Relaxed structures from a DFT study of the gas-phase abstraction Cu(iPr-amd) + OH → Cu(CH3CH(CH3)NC(CH3)NC(CH3)CH3) + H2O; iPr-amd: N,N'-diisopropylacetamidinate

They can include metastable forms and fragments. Learned potentials proposed many of the starting structures.

The reactants' complex (8 C, 1 Cu, 18 H, 2 N and 1 O atoms, doublet), relaxed in ωB97X-D3(BJ):
30
pbc="F F F"
Cu 1.675 0.543 -0.267
C -1.99 -0.652 0.217
H -2.229 -1.566 -0.345
H -2.083 -0.884 1.29
H -2.726 0.122 -0.035
C -0.588 -0.197 -0.087
N 0.472 -0.99 -0.085
C 0.47 -2.418 0.176
H -0.401 -2.678 0.806
C 0.376 -3.208 -1.133
H -0.542 -2.952 -1.685
H 0.376 -4.294 -0.945
H 1.235 -2.966 -1.78
C 1.736 -2.776 0.953
H 1.779 -2.224 1.905
H 1.778 -3.854 1.171
H 2.629 -2.507 0.365
N -0.228 1.048 -0.374
C -1.02 2.245 -0.16
H -2.052 2.065 -0.516
C -1.073 2.619 1.325
H -1.661 3.537 1.486
H -0.053 2.789 1.705
H -1.528 1.812 1.922
C -0.42 3.373 -0.997
H -0.994 4.305 -0.877
H 0.62 3.56 -0.682
H -0.409 3.1 -2.063
O 3.228 1.419 -0.22
H 3.625 1.629 -1.072
